Relaxed surfaces of InReFe2 (Cmcm)

Miller indices refer to the conventional cell with roughly a = 3.0 Å, b = 115.2 Å, c = 3.0 Å. A slab's termination, or an adsorbate's site, needn't be the most stable one. Unless it was free, the lattice is the bulk crystal's, which may come from another functional.

A (010) slab (16 Fe, 8 In and 8 Re atoms, net moment 44.1 μB), relaxed in r2SCAN with the first 28 atoms held:
32
Lattice="2.9912 0 0 0 2.9857 0 0 0 69.2648" pbc="T T F"
In 0 2.239 13.05
Re 1.496 0.746 15.104
Re 0 2.239 16.578
Fe 1.496 0.746 18.175
Fe 0 2.239 19.494
Fe 1.496 0.746 20.877
Fe 0 2.239 22.254
Fe 1.496 0.746 23.595
Re 0 2.239 25.173
Re 1.496 0.746 26.68
Fe 0 2.239 28.249
Fe 1.496 0.746 29.59
Fe 0 2.239 30.958
Fe 1.496 0.746 32.319
Fe 0 2.239 33.686
Fe 1.496 0.746 35.027
Re 0 2.239 36.596
Re 1.496 0.746 38.103
Fe 0 2.239 39.682
Fe 1.496 0.746 41.022
Fe 0 2.239 42.399
Fe 1.496 0.746 43.782
Fe 0 2.239 45.101
Re 1.496 0.746 46.698
Re 0 2.239 48.172
In 1.496 0.746 50.226
In 1.496 0.746 53.182
In 1.496 2.239 56.016
In 1.487 0.733 7.6
In 2.987 2.224 10.145
In 2.019 2.262 59.073
In 0.389 0.765 61.793

A (061) slab (64 Fe, 32 In and 32 Re atoms, net moment 178.6 μB), relaxed in r2SCAN with the first 48 atoms held:
128
Lattice="2.9912 0 0 1.4956 58.5358 0 0 0 26.5053" pbc="T T F"
Fe 2.991 18.51 11.079
Fe 1.496 28.684 11.144
Fe 2.991 38.875 11.211
In 1.496 49.758 11.386
Re 1.496 11.215 11.46
Re 2.991 21.394 11.526
Fe 1.496 31.361 11.558
Fe 2.991 41.544 11.625
Fe 1.496 14.25 11.93
Fe 2.991 24.434 11.996
Re 1.496 34.401 12.029
Re 2.991 44.579 12.095
In 2.991 6.036 12.169
Fe 1.496 16.92 12.344
Fe 2.991 27.111 12.411
Fe 1.496 37.285 12.476
In 2.991 8.957 12.621
In 1.496 58.477 12.736
Fe 1.496 19.606 12.759
Fe 2.991 29.807 12.828
Fe 1.496 40.013 12.898
In 2.991 3.007 13.211
Re 2.991 12.443 13.161
Re 1.496 22.655 13.232
Re 2.991 32.682 13.274
Re 1.496 42.894 13.344
In 1.496 52.331 13.295
Fe 2.991 15.325 13.607
Fe 1.496 25.531 13.677
Fe 2.991 35.732 13.746
In 1.496 55.396 13.769
In 1.496 46.38 13.884
Fe 2.991 18.053 14.03
Fe 1.496 28.227 14.094
Fe 2.991 38.418 14.162
In 1.496 49.302 14.336
Re 1.496 10.758 14.411
Re 2.991 20.937 14.476
Fe 1.496 30.904 14.509
Fe 2.991 41.087 14.575
Fe 1.496 13.793 14.881
Fe 2.991 23.977 14.947
Re 1.496 33.944 14.98
Re 2.991 44.122 15.045
In 2.991 5.579 15.119
Fe 1.496 16.463 15.294
Fe 2.991 26.654 15.361
Fe 1.496 36.828 15.426
In 1.496 52.951 7.272
Re 2.991 13.387 7.54
Re 1.496 23.504 7.653
In 1.496 46.9 7.745
In 1.496 56.094 7.781
Fe 2.991 16.293 7.893
Fe 1.496 26.372 7.878
Fe 2.991 36.592 8.017
Fe 2.991 19.096 8.209
In 1.496 49.975 8.23
Fe 1.496 29.041 8.345
Re 1.496 11.7 8.523
Re 2.991 21.718 8.479
Fe 2.991 39.382 8.463
Fe 1.496 31.781 8.716
Fe 2.991 42.202 8.656
Fe 1.496 14.783 9.02
Fe 2.991 24.955 9.098
Re 2.991 44.881 9.142
In 2.991 6.435 9.151
Re 1.496 34.913 9.192
Fe 1.496 17.418 9.444
In 2.991 9.421 9.46
Fe 2.991 27.552 9.51
In 2.991 0.281 9.611
Fe 1.496 37.75 9.561
Fe 1.496 20.082 9.846
Fe 2.991 30.273 9.889
Fe 1.496 40.512 9.964
In 2.991 3.477 10.103
Re 2.991 12.907 10.223
Re 1.496 23.083 10.209
Re 2.991 33.126 10.272
In 1.496 52.775 10.291
Re 1.496 43.307 10.44
Fe 2.991 15.803 10.711
Fe 1.496 25.975 10.787
Fe 2.991 36.178 10.826
In 1.496 46.813 10.833
In 1.496 55.833 10.82
In 2.991 8.525 15.672
Fe 1.496 19.16 15.679
Fe 2.991 29.363 15.718
In 1.496 58.041 15.685
Fe 1.496 39.535 15.794
Re 2.991 12.031 16.066
In 2.991 2.563 16.215
Re 1.496 22.211 16.233
Re 2.991 32.255 16.296
Re 1.496 42.431 16.283
In 1.496 51.86 16.402
Fe 2.991 14.826 16.541
Fe 1.496 25.065 16.616
Fe 2.991 35.256 16.659
Fe 2.991 17.588 16.945
In 1.496 55.057 16.894
Fe 1.496 27.785 16.995
In 1.496 45.916 17.045
Fe 2.991 37.92 17.062
Re 2.991 20.425 17.313
Re 1.496 10.457 17.364
Fe 1.496 30.383 17.407
In 1.496 48.903 17.354
Fe 2.991 40.555 17.485
Fe 1.496 13.136 17.849
Fe 2.991 23.557 17.789
Fe 1.496 15.956 18.042
Re 1.496 33.62 18.026
Re 2.991 43.638 17.983
Fe 2.991 26.297 18.16
In 2.991 5.362 18.275
Fe 1.496 36.242 18.297
Fe 1.496 18.746 18.488
Fe 2.991 28.965 18.628
Fe 1.496 39.045 18.612
In 1.496 57.78 18.725
In 2.991 8.437 18.76
Re 2.991 31.834 18.852
Re 1.496 41.951 18.966
In 2.991 2.387 19.233

A (041) slab (64 Fe, 32 In and 32 Re atoms, net moment 176.6 μB), relaxed in r2SCAN with the first 54 atoms held:
128
Lattice="2.9912 0 0 1.4956 58.1538 0 0 0 28.0075" pbc="T T F"
Re 1.496 11.634 11.564
In 1.496 55.875 11.628
Fe 2.991 27.557 11.706
Re 1.496 43.368 11.838
Fe 1.496 14.689 11.879
Fe 2.991 30.271 11.987
Fe 1.496 17.376 12.156
In 1.496 46.877 12.2
Re 2.991 33.165 12.285
Fe 1.496 20.079 12.435
In 2.991 6.497 12.534
In 1.496 49.817 12.504
Fe 2.991 36.235 12.602
In 2.991 9.438 12.838
Re 1.496 23.149 12.752
Fe 2.991 38.938 12.881
Fe 1.496 26.043 13.051
Re 2.991 12.947 13.2
Fe 2.991 41.625 13.159
Fe 1.496 28.757 13.331
In 2.991 0.439 13.41
Fe 2.991 15.847 13.499
Re 2.991 44.68 13.474
Fe 1.496 31.452 13.609
In 2.991 3.525 13.728
Fe 2.991 18.593 13.783
Re 1.496 34.512 13.925
Re 2.991 21.496 14.082
Fe 1.496 37.415 14.225
In 1.496 52.483 14.28
Fe 2.991 24.556 14.398
Re 1.496 11.327 14.533
Fe 1.496 40.161 14.508
In 1.496 55.568 14.598
Fe 2.991 27.25 14.676
Fe 1.496 14.382 14.849
Re 1.496 43.061 14.808
Fe 2.991 29.965 14.957
Fe 1.496 17.069 15.126
In 1.496 46.57 15.17
Re 2.991 32.859 15.255
Fe 1.496 19.773 15.405
In 2.991 6.191 15.504
In 1.496 49.51 15.473
Fe 2.991 35.928 15.572
Re 1.496 22.842 15.722
In 2.991 9.131 15.807
Fe 2.991 38.632 15.851
Fe 1.496 25.737 16.021
Fe 2.991 41.319 16.129
Re 2.991 12.64 16.17
Fe 1.496 28.451 16.301
In 2.991 0.133 16.379
Re 2.991 44.374 16.444
In 2.991 1.017 7.403
Re 2.991 13.606 7.542
In 2.991 4.197 7.703
Fe 2.991 16.566 7.767
Fe 2.991 19.314 7.959
In 1.496 52.948 8.214
Re 2.991 22.006 8.413
In 1.496 56.128 8.523
Re 1.496 11.972 8.604
Fe 2.991 25.242 8.59
Fe 1.496 15.08 8.944
Fe 2.991 27.953 8.9
Fe 2.991 30.682 9.084
In 1.496 46.91 9.107
Fe 1.496 17.719 9.279
In 1.496 50.011 9.325
In 2.991 6.773 9.418
Fe 1.496 20.338 9.538
Re 2.991 33.36 9.538
In 2.991 9.749 9.657
Re 1.496 23.546 9.712
Fe 2.991 36.555 9.744
Fe 2.991 39.224 10.049
Fe 1.496 26.359 10.12
Re 2.991 13.265 10.245
Fe 2.991 41.901 10.323
In 2.991 0.708 10.424
Fe 1.496 29.082 10.402
Fe 2.991 16.171 10.591
Re 2.991 44.978 10.608
In 2.991 3.803 10.729
Fe 1.496 31.725 10.687
Fe 2.991 18.9 10.886
Re 1.496 34.87 10.888
Re 2.991 21.811 11.09
Fe 1.496 37.716 11.277
In 1.496 52.779 11.256
Fe 2.991 24.853 11.469
Fe 1.496 40.477 11.562
Fe 2.991 15.528 16.447
Fe 1.496 31.155 16.539
Fe 2.991 18.294 16.732
In 2.991 3.294 16.893
Re 1.496 34.197 16.918
Re 2.991 21.14 17.12
Fe 1.496 37.109 17.122
Fe 2.991 24.283 17.32
Re 1.496 11.036 17.404
Fe 1.496 39.839 17.417
In 1.496 52.178 17.395
Fe 2.991 26.926 17.605
In 1.496 55.359 17.639
Fe 1.496 14.095 17.686
Re 1.496 42.745 17.763
Fe 2.991 29.648 17.888
Fe 1.496 16.784 17.952
Fe 1.496 19.459 18.266
Re 2.991 32.461 18.295
In 1.496 46.276 18.356
Re 1.496 22.65 18.471
Fe 2.991 35.671 18.47
In 1.496 49.283 18.522
In 2.991 5.987 18.609
Fe 2.991 38.291 18.728
In 2.991 9.087 18.881
Fe 1.496 25.324 18.925
Fe 1.496 28.054 19.107
Fe 2.991 40.931 19.065
Fe 1.496 30.766 19.417
Re 2.991 44.046 19.4
Re 1.496 34.001 19.594
Fe 1.496 36.696 20.047
Fe 1.496 39.445 20.241
Re 1.496 42.411 20.463

A (061) slab (64 Fe, 32 In and 32 Re atoms, net moment 177.3 μB), relaxed in r2SCAN with the first 48 atoms held:
128
Lattice="2.9912 0 0 1.4956 58.5358 0 0 0 26.0164" pbc="T T F"
In 2.991 8.043 10.902
Fe 1.496 18.692 11.04
In 1.496 57.564 11.016
Fe 2.991 28.893 11.109
Fe 1.496 39.099 11.178
Re 2.991 11.53 11.441
In 2.991 2.093 11.491
Re 1.496 21.742 11.512
Re 2.991 31.769 11.554
Re 1.496 41.981 11.625
In 1.496 51.417 11.575
Fe 2.991 14.411 11.888
Fe 1.496 24.617 11.957
Fe 2.991 34.818 12.026
In 1.496 54.482 12.05
In 1.496 45.467 12.164
Fe 2.991 17.139 12.31
Fe 1.496 27.313 12.375
Fe 2.991 37.504 12.442
In 1.496 48.388 12.617
Re 1.496 9.845 12.691
Re 2.991 20.023 12.757
Fe 1.496 29.99 12.789
Fe 2.991 40.174 12.855
Fe 1.496 12.88 13.161
Fe 2.991 23.063 13.227
Re 1.496 33.03 13.26
Re 2.991 43.209 13.325
In 2.991 4.666 13.4
Fe 1.496 15.549 13.574
Fe 2.991 25.74 13.642
Fe 1.496 35.914 13.707
In 2.991 7.587 13.852
Fe 1.496 18.235 13.99
In 1.496 57.107 13.967
Fe 2.991 28.437 14.059
Fe 1.496 38.642 14.129
In 2.991 1.636 14.441
Re 2.991 11.073 14.392
Re 1.496 21.285 14.462
Re 2.991 31.312 14.504
In 1.496 50.96 14.526
Re 1.496 41.524 14.575
Fe 2.991 13.954 14.838
Fe 1.496 24.16 14.908
Fe 2.991 34.361 14.977
In 1.496 54.025 15
In 1.496 45.01 15.115
In 2.991 5.613 7.296
Fe 1.496 13.725 7.43
Fe 2.991 23.927 7.5
Re 2.991 43.978 7.635
Re 1.496 33.859 7.7
In 2.991 8.688 7.827
Fe 1.496 16.419 7.871
Fe 2.991 26.661 7.959
Fe 1.496 36.872 8.019
In 1.496 58 7.978
Fe 1.496 19.135 8.202
Fe 2.991 29.44 8.236
Fe 1.496 39.699 8.317
In 2.991 2.606 8.388
Re 2.991 32.074 8.509
In 1.496 51.875 8.53
Re 2.991 12.041 8.622
Re 1.496 22.248 8.663
Re 1.496 42.356 8.652
Fe 2.991 14.862 9.008
In 1.496 45.98 9.01
In 1.496 55.011 8.971
Fe 1.496 25.065 9.064
Fe 2.991 35.347 9.12
Fe 2.991 17.606 9.389
Fe 1.496 27.778 9.478
In 1.496 48.911 9.486
Fe 2.991 37.99 9.552
Re 1.496 10.279 9.721
Re 2.991 20.465 9.761
Fe 1.496 30.45 9.872
Fe 2.991 40.639 9.943
Fe 1.496 13.318 10.246
Re 1.496 33.455 10.232
Fe 2.991 23.496 10.308
In 2.991 5.135 10.363
Re 2.991 43.645 10.354
Fe 1.496 16.009 10.684
Fe 2.991 26.195 10.741
Fe 1.496 36.368 10.811
Fe 2.991 16.686 15.205
Fe 1.496 26.858 15.276
Fe 2.991 37.044 15.333
Re 1.496 9.408 15.663
Fe 1.496 29.557 15.709
In 1.496 47.919 15.654
Re 2.991 19.598 15.785
Fe 2.991 39.736 15.771
Fe 1.496 12.414 16.074
Fe 2.991 22.603 16.144
Re 1.496 32.588 16.256
Re 2.991 42.774 16.295
In 2.991 4.143 16.53
Fe 1.496 15.064 16.464
Fe 2.991 25.275 16.538
Fe 1.496 35.447 16.627
Fe 1.496 17.706 16.897
In 2.991 7.073 17.006
Fe 2.991 27.989 16.952
Fe 1.496 38.191 17.008
In 1.496 56.579 17.046
Re 2.991 10.698 17.364
Re 2.991 30.806 17.354
Re 1.496 41.012 17.395
In 2.991 1.178 17.486
Re 1.496 20.979 17.507
In 1.496 50.448 17.629
Fe 2.991 13.355 17.7
Fe 1.496 23.614 17.781
Fe 2.991 33.918 17.814
Fe 2.991 16.182 17.998
In 1.496 53.589 18.038
Fe 1.496 26.393 18.058
Fe 2.991 36.634 18.145
In 1.496 44.366 18.189
Re 2.991 19.194 18.317
Re 1.496 9.075 18.382
Fe 1.496 29.126 18.517
Fe 2.991 39.328 18.587
In 1.496 47.441 18.721

A (170) slab (64 Fe, 32 In and 32 Re atoms, net moment 178.3 μB), relaxed in r2SCAN with the first 76 atoms held:
128
Lattice="2.9857 0 0 0 58.7861 0 0 0 30.186" pbc="T T F"
Re 2.239 37.22 11.734
In 0.746 11.768 11.781
Fe 2.239 19.736 11.859
Fe 0.746 27.257 12.017
Fe 0.746 44.372 11.96
In 2.239 52.59 11.992
In 0.746 8.86 12.307
Fe 2.239 17.078 12.34
Fe 2.239 34.193 12.282
Fe 0.746 41.714 12.441
In 2.239 49.681 12.519
Re 0.746 24.23 12.565
In 2.239 6.071 12.812
Fe 2.239 31.528 12.764
Re 2.239 14.056 12.887
Fe 0.746 39.039 12.925
Fe 0.746 21.358 13.085
Re 2.239 46.21 13.147
Fe 2.239 28.842 13.25
In 2.239 3.019 13.364
Re 0.746 36.003 13.474
Fe 0.746 18.641 13.577
Fe 2.239 43.341 13.666
Re 2.239 25.98 13.768
In 0.746 0.178 13.878
Fe 0.746 33.14 13.992
Re 0.746 15.772 14.096
Fe 2.239 40.625 14.158
Fe 2.239 22.943 14.318
Re 0.746 47.927 14.356
In 0.746 55.912 14.431
Fe 0.746 30.455 14.478
In 0.746 12.301 14.724
Re 2.239 37.753 14.677
Fe 2.239 20.269 14.802
Fe 0.746 44.905 14.903
In 2.239 53.123 14.936
Fe 0.746 27.789 14.961
Fe 2.239 34.726 15.225
In 0.746 9.392 15.25
Fe 2.239 17.61 15.283
Fe 0.746 42.246 15.384
Re 0.746 24.762 15.509
In 2.239 50.214 15.462
Fe 2.239 32.06 15.708
In 2.239 6.603 15.755
Re 2.239 14.588 15.83
Fe 0.746 39.572 15.868
Fe 0.746 21.89 16.028
Re 2.239 46.743 16.09
Fe 2.239 29.375 16.194
In 2.239 3.551 16.308
Re 0.746 36.536 16.418
Fe 0.746 19.174 16.52
Fe 2.239 43.874 16.609
Re 2.239 26.512 16.712
In 0.746 0.71 16.822
Fe 0.746 33.673 16.936
Re 0.746 16.305 17.039
Fe 2.239 41.157 17.101
Fe 2.239 23.476 17.261
Re 0.746 48.459 17.299
Fe 0.746 30.987 17.422
In 0.746 56.444 17.374
Re 2.239 38.285 17.621
In 0.746 12.834 17.667
Fe 2.239 20.801 17.745
Fe 0.746 45.437 17.846
Fe 0.746 28.322 17.904
In 2.239 53.656 17.879
In 0.746 9.925 18.194
Fe 2.239 18.143 18.226
Fe 2.239 35.258 18.169
Fe 0.746 42.779 18.327
In 2.239 50.747 18.405
Re 0.746 25.295 18.452
Re 2.239 45.094 7.536
Fe 2.239 42.182 8.003
Fe 2.239 39.453 8.391
Re 0.746 46.798 8.48
In 2.239 51.948 8.771
Re 2.239 36.824 9.048
Fe 0.746 43.761 9.068
In 2.239 49.084 9.373
Fe 2.239 33.613 9.466
Fe 0.746 41.15 9.599
In 0.746 54.472 9.836
Fe 2.239 30.912 9.992
Fe 0.746 38.561 10.06
Re 2.239 45.674 10.231
In 2.239 4.068 10.398
Fe 2.239 28.203 10.36
Re 0.746 35.392 10.468
In 2.239 0.964 10.81
Fe 2.239 42.797 10.788
Re 2.239 25.552 10.997
Fe 0.746 32.595 11.072
Fe 2.239 40.099 11.289
Re 0.746 47.413 11.424
In 0.746 56.974 11.413
Fe 2.239 22.42 11.515
Fe 0.746 29.899 11.578
Fe 2.239 32.616 18.608
Fe 0.746 40.095 18.671
In 2.239 5.541 18.773
Re 2.239 15.102 18.762
Fe 0.746 22.416 18.897
Fe 2.239 29.92 19.114
Re 0.746 36.964 19.189
In 0.746 2.765 19.376
Fe 0.746 19.718 19.398
Re 2.239 27.123 19.718
Fe 0.746 34.312 19.826
In 0.746 58.447 19.788
Re 0.746 16.841 19.955
Fe 2.239 23.954 20.126
Fe 0.746 31.603 20.194
In 2.239 8.043 20.35
Fe 2.239 21.365 20.587
Fe 0.746 28.902 20.72
In 0.746 13.431 20.813
Fe 2.239 18.754 21.118
Re 0.746 25.691 21.138
In 0.746 10.567 21.415
Re 2.239 15.717 21.706
Fe 0.746 23.062 21.795
Fe 0.746 20.333 22.183
Re 0.746 17.421 22.65

A (001) slab (64 Fe, 32 In and 32 Re atoms, net moment 174.1 μB), relaxed in r2SCAN with the first 64 atoms held:
128
Lattice="2.9912 0 0 1.4956 57.8464 0 0 0 24.9699" pbc="T T F"
In 2.991 7.379 10.246
In 2.991 10.335 10.246
Re 2.991 13.863 10.246
Fe 2.991 16.779 10.246
Fe 2.991 19.539 10.246
Re 2.991 22.458 10.246
Fe 2.991 25.534 10.246
Fe 2.991 28.243 10.246
Fe 2.991 30.971 10.246
Re 2.991 33.881 10.246
Fe 2.991 36.967 10.246
Fe 2.991 39.685 10.246
Fe 2.991 42.386 10.246
Re 2.991 45.457 10.246
In 1.496 53.301 10.246
In 1.496 56.403 10.246
In 2.991 1.443 11.739
In 2.991 4.545 11.739
Re 1.496 12.389 11.739
Fe 1.496 15.46 11.739
Fe 1.496 18.162 11.739
Fe 1.496 20.88 11.739
Re 1.496 23.965 11.739
Fe 1.496 26.875 11.739
Fe 1.496 29.604 11.739
Fe 1.496 32.312 11.739
Re 1.496 35.388 11.739
Fe 1.496 38.307 11.739
Fe 1.496 41.068 11.739
Re 1.496 43.983 11.739
In 1.496 47.511 11.739
In 1.496 50.467 11.739
In 2.991 7.379 13.231
In 2.991 10.335 13.231
Re 2.991 13.863 13.231
Fe 2.991 16.779 13.231
Fe 2.991 19.539 13.231
Re 2.991 22.458 13.231
Fe 2.991 25.534 13.231
Fe 2.991 28.243 13.231
Fe 2.991 30.971 13.231
Re 2.991 33.881 13.231
Fe 2.991 36.967 13.231
Fe 2.991 39.685 13.231
Fe 2.991 42.386 13.231
Re 2.991 45.457 13.231
In 1.496 53.301 13.231
In 1.496 56.403 13.231
In 2.991 1.443 14.724
In 2.991 4.545 14.724
Re 1.496 12.389 14.724
Fe 1.496 15.46 14.724
Fe 1.496 18.162 14.724
Fe 1.496 20.88 14.724
Re 1.496 23.965 14.724
Fe 1.496 26.875 14.724
Fe 1.496 29.604 14.724
Fe 1.496 32.312 14.724
Re 1.496 35.388 14.724
Fe 1.496 38.307 14.724
Fe 1.496 41.068 14.724
Re 1.496 43.983 14.724
In 1.496 47.511 14.724
In 1.496 50.467 14.724
In 2.991 7.368 7.144
In 2.991 10.441 7.121
In 1.496 53.329 7.182
In 1.496 56.481 7.195
Fe 2.991 16.684 7.344
Fe 2.991 31.076 7.32
Fe 2.991 25.613 7.376
Fe 2.991 28.352 7.401
Fe 2.991 37.014 7.377
Fe 2.991 39.669 7.361
Fe 2.991 42.268 7.382
Re 2.991 13.95 7.531
Fe 2.991 19.501 7.452
Re 2.991 22.413 7.546
Re 2.991 33.794 7.496
Re 2.991 45.443 7.505
In 2.991 1.436 8.631
In 2.991 4.586 8.602
In 1.496 47.609 8.597
In 1.496 50.555 8.567
Re 1.496 12.332 8.728
Re 1.496 24.046 8.678
Re 1.496 35.433 8.68
Re 1.496 43.931 8.703
Fe 1.496 15.499 8.794
Fe 1.496 18.147 8.789
Fe 1.496 20.838 8.797
Fe 1.496 26.894 8.772
Fe 1.496 29.624 8.789
Fe 1.496 32.282 8.803
Fe 1.496 38.306 8.782
Fe 1.496 41.047 8.792
Fe 2.991 16.8 16.178
Fe 2.991 19.54 16.188
Fe 2.991 25.565 16.167
Fe 2.991 28.222 16.181
Fe 2.991 30.953 16.198
Fe 2.991 37.008 16.173
Fe 2.991 39.699 16.181
Fe 2.991 42.347 16.176
Re 2.991 45.514 16.242
Re 2.991 13.915 16.267
Re 2.991 22.413 16.29
Re 2.991 33.8 16.292
In 1.496 56.411 16.339
In 2.991 7.292 16.403
In 2.991 10.238 16.373
In 1.496 53.26 16.368
Re 1.496 35.434 17.424
Re 1.496 43.896 17.439
Re 1.496 12.403 17.464
Re 1.496 24.053 17.474
Fe 1.496 38.345 17.518
Fe 1.496 15.579 17.587
Fe 1.496 18.177 17.609
Fe 1.496 20.833 17.593
Fe 1.496 26.77 17.65
Fe 1.496 29.494 17.569
Fe 1.496 32.234 17.594
Fe 1.496 41.162 17.626
In 2.991 1.365 17.775
In 2.991 4.518 17.788
In 1.496 47.406 17.849
In 1.496 50.478 17.826
